Relaxed point defects in BeTe (P63mc)

Each is one defect in a periodic cell, named by the atoms that it adds and removes. Nearby atoms may have rearranged, and its site needn't be the most stable one. Unless it was free, the lattice is the bulk crystal's, which may come from another functional.

Sb in place of one Te atom (Be48SbTe47, charge -1), relaxed in r2SCAN:
96
Lattice="0 0 13.1642 11.9596 6.9049 0 0 13.8098 0" pbc="T T T"
Be 1.983 5.751 0.008
Be 5.977 5.751 0.002
Be 9.968 5.766 0.012
Be 0.001 9.21 0.002
Be 3.991 9.207 0.003
Be 7.986 9.2 0.009
Be 1.998 12.671 0.009
Be 5.985 12.656 0.003
Be 9.982 12.656 0.011
Be 3.98 16.102 0.012
Be 7.975 16.113 0.001
Be 0.002 2.301 0.058
Sb 0 2.301 2.455
Te 1.987 5.759 2.46
Te 5.979 5.754 2.459
Te 9.958 5.755 2.464
Te 0 9.205 2.459
Te 3.984 9.204 2.459
Te 7.971 9.198 2.461
Te 2.002 12.657 2.461
Te 5.98 12.657 2.46
Te 9.969 12.666 2.464
Te 3.987 16.102 2.464
Te 7.971 16.112 2.457
Be 1.939 1.174 3.276
Be 3.973 4.597 3.277
Be 1.993 8.045 3.283
Be 5.979 8.062 3.28
Be 10.012 8.083 3.276
Be 11.954 11.45 3.275
Be 3.976 11.504 3.281
Be 7.977 11.5 3.278
Be 5.971 14.965 3.28
Be 9.957 14.954 3.28
Be 7.977 18.411 3.282
Be 11.956 18.421 3.277
Te 3.982 4.598 5.749
Te 5.978 8.056 5.749
Te 3.988 11.507 5.75
Te 7.978 11.505 5.749
Te 5.979 14.961 5.749
Te 9.967 14.961 5.749
Te 11.958 18.42 5.747
Te 7.973 4.602 5.751
Te 1.993 8.056 5.752
Te 9.965 8.053 5.756
Te 11.956 11.512 5.755
Te 1.995 14.958 5.756
Be 0.003 2.303 6.581
Be 1.984 5.748 6.582
Be 5.977 5.752 6.578
Be 9.966 5.766 6.586
Be 0.002 9.215 6.579
Be 3.989 9.207 6.583
Be 7.985 9.198 6.583
Be 1.998 12.67 6.584
Be 5.988 12.657 6.579
Be 9.978 12.656 6.588
Be 3.979 16.103 6.586
Be 7.976 16.111 6.58
Te 0 2.3 9.045
Te 3.987 2.302 9.046
Te 1.994 5.754 9.041
Te 5.979 5.753 9.042
Te 0 9.205 9.042
Te 3.986 9.205 9.045
Te 7.971 9.206 9.041
Te 1.992 12.656 9.042
Te 5.979 12.658 9.042
Te 9.963 12.658 9.047
Te 7.972 16.111 9.042
Te 9.965 19.562 9.046
Be 3.981 4.602 9.881
Be 7.97 4.602 9.878
Be 1.989 8.051 9.878
Be 5.978 8.055 9.877
Be 9.96 8.053 9.886
Be 3.98 11.508 9.877
Be 7.969 11.505 9.882
Be 11.956 11.509 9.885
Be 1.992 14.957 9.886
Be 5.975 14.959 9.877
Be 9.962 14.958 9.876
Be 11.956 18.412 9.881
Te 1.992 1.152 12.325
Te -0.001 4.6 12.324
Te 3.981 4.599 12.336
Te 7.973 4.605 12.333
Te 1.994 8.058 12.333
Te 5.981 8.054 12.332
Te 9.968 8.055 12.325
Te 0 11.511 12.336
Te 3.987 11.506 12.332
Te 7.978 11.508 12.336
Te 5.98 14.959 12.332
Te 9.965 14.961 12.33

Sb in place of one Te atom (Be48SbTe47, charge +1), loosely relaxed in r2SCAN:
96
Lattice="0 0 13.1642 11.9596 6.9049 0 0 13.8098 0" pbc="T T T"
Be 11.92 9.197 0.016
Te 3.992 2.309 2.448
Te 5.986 5.753 2.448
Te 0.003 9.203 2.448
Te 3.982 9.23 2.445
Te 7.971 9.2 2.444
Sb 11.909 9.189 2.414
Te 9.996 12.601 2.442
Te 1.96 12.709 2.444
Te 5.982 12.657 2.447
Te 7.981 16.085 2.448
Te 9.956 19.554 2.447
Te 2.007 5.769 2.45
Be 2.036 1.206 3.335
Be 0.096 4.577 3.321
Be 4.007 4.615 3.293
Be 2.011 8.072 3.295
Be 5.994 8.062 3.287
Be 10.01 8.052 3.296
Be 3.994 11.531 3.297
Be 7.995 11.489 3.293
Be 9.997 14.937 3.292
Be 5.999 14.952 3.297
Be 7.99 18.401 3.289
Be 11.958 18.422 3.292
Te 0.007 4.601 5.747
Te 3.983 4.601 5.742
Te 9.953 8.046 5.746
Te 1.985 8.052 5.741
Te 5.973 8.055 5.735
Te 3.974 11.509 5.738
Te 7.965 11.499 5.74
Te 5.971 14.955 5.742
Te 9.962 14.95 5.734
Te 7.966 18.406 5.738
Te 11.947 18.409 5.74
Te 1.988 1.157 5.751
Be 3.974 2.303 6.589
Be 1.987 5.747 6.589
Be 5.97 5.751 6.578
Be 9.948 5.752 6.583
Be 3.974 9.2 6.578
Be 7.962 9.194 6.582
Be 11.926 9.198 6.593
Be 9.953 12.647 6.578
Be 1.971 12.654 6.583
Be 5.968 12.652 6.579
Be 7.96 16.106 6.579
Be 11.948 16.106 6.58
Te 3.991 2.306 9.035
Te 2.001 5.757 9.036
Te 5.981 5.754 9.03
Te 3.983 9.21 9.032
Te 7.964 9.207 9.029
Te 11.953 9.204 9.035
Te 1.987 12.662 9.03
Te 5.979 12.656 9.031
Te 9.964 12.654 9.026
Te 7.973 16.106 9.032
Te 11.957 16.11 9.033
Te 9.961 19.554 9.031
Be 2.001 1.156 9.867
Be 0.009 4.609 9.863
Be 3.992 4.606 9.873
Be 9.957 8.047 9.863
Be 1.994 8.06 9.868
Be 5.978 8.056 9.868
Be 3.985 11.512 9.868
Be 7.976 11.504 9.868
Be 5.983 14.956 9.867
Be 9.969 14.955 9.868
Be 7.972 18.409 9.869
Be 11.958 18.414 9.87
Te 1.975 1.156 12.311
Te 3.972 4.6 12.327
Te 9.948 8.044 12.304
Te 1.98 8.054 12.324
Te 5.965 8.054 12.323
Te 3.966 11.511 12.325
Te 7.96 11.502 12.323
Te 11.952 11.503 12.306
Te 9.954 14.949 12.325
Te 5.965 14.953 12.322
Te 7.959 18.403 12.325
Te 11.946 18.409 12.324
Be 3.964 2.294 13.157
Be 1.973 5.749 13.158
Be 5.964 5.749 13.158
Be 9.945 5.75 13.159
Be 3.968 9.206 13.157
Be 7.96 9.195 13.157
Be 9.958 12.639 13.154
Be 1.965 12.671 13.156
Be 5.963 12.652 13.156
Be 7.956 16.1 13.158
Be 11.943 16.107 13.158

Sb in place of one Te atom (Be48SbTe47, atomic moments summing to 0.6 μB), loosely relaxed in r2SCAN:
96
Lattice="0 0 13.1642 11.9596 6.9049 0 0 13.8098 0" pbc="T T T"
Be 9.954 5.758 0
Be 11.942 9.203 0.018
Sb 11.932 9.205 2.42
Te 3.986 2.306 2.454
Te 2.002 5.753 2.455
Te 5.981 5.752 2.454
Te 0.003 9.203 2.454
Te 3.98 9.216 2.453
Te 7.97 9.201 2.452
Te 9.986 12.626 2.452
Te 1.977 12.694 2.451
Te 5.977 12.662 2.454
Te 7.976 16.097 2.453
Te 9.961 19.554 2.457
Be 2.009 1.191 3.325
Be 0.059 4.573 3.316
Be 3.994 4.607 3.29
Be 1.999 8.054 3.29
Be 5.985 8.06 3.287
Be 10.004 8.056 3.293
Be -0.001 11.512 3.288
Be 3.985 11.519 3.293
Be 7.982 11.496 3.287
Be 9.979 14.944 3.291
Be 5.984 14.96 3.293
Be 7.98 18.405 3.288
Te 3.989 4.607 5.747
Te 1.992 8.055 5.746
Te 5.971 8.058 5.743
Te 3.981 11.517 5.746
Te 7.974 11.502 5.743
Te 5.971 14.959 5.747
Te 9.969 14.954 5.744
Te 7.969 18.403 5.745
Te 11.951 18.414 5.745
Te 1.992 1.158 5.759
Te 0.009 4.607 5.759
Te 9.96 8.051 5.758
Be 3.982 2.308 6.587
Be 1.996 5.753 6.589
Be 5.981 5.756 6.579
Be 9.957 5.756 6.585
Be 0.001 9.208 6.579
Be 3.982 9.211 6.578
Be 7.97 9.199 6.582
Be 11.945 9.206 6.594
Be 1.983 12.662 6.584
Be 5.983 12.657 6.578
Be 9.967 12.653 6.583
Be 7.97 16.104 6.577
Te 3.989 2.307 9.039
Te 2 5.758 9.04
Te 5.983 5.755 9.036
Te 0.002 9.205 9.036
Te 3.983 9.213 9.035
Te 7.965 9.205 9.035
Te 11.957 9.208 9.045
Te 1.991 12.658 9.037
Te 5.98 12.661 9.034
Te 9.964 12.661 9.037
Te 7.971 16.105 9.033
Te 9.961 19.558 9.038
Be 1.996 1.152 9.871
Be 0.003 4.61 9.87
Be 3.988 4.606 9.873
Be 1.994 8.057 9.872
Be 5.973 8.056 9.87
Be 9.957 8.05 9.866
Be 3.984 11.513 9.872
Be 7.971 11.505 9.869
Be 5.976 14.959 9.872
Be 9.965 14.96 9.871
Be 7.969 18.406 9.871
Be 11.954 18.412 9.87
Te 1.986 1.156 12.316
Te 3.983 4.604 12.328
Te 1.989 8.056 12.329
Te 5.968 8.058 12.327
Te 9.957 8.05 12.308
Te 3.98 11.52 12.331
Te 7.971 11.502 12.325
Te 11.957 11.508 12.315
Te 5.969 14.96 12.328
Te 9.966 14.954 12.329
Te 7.964 18.403 12.328
Te 11.951 18.416 12.327
Be 3.973 2.301 13.162
Be 1.986 5.751 13.162
Be 5.977 5.754 13.161
Be 3.98 9.215 13.159
Be 7.973 9.196 13.161
Be 9.97 12.647 13.16
Be 1.981 12.673 13.159
Be 5.983 12.658 13.16
Be 7.969 16.102 13.159
Be 11.958 16.115 13.16
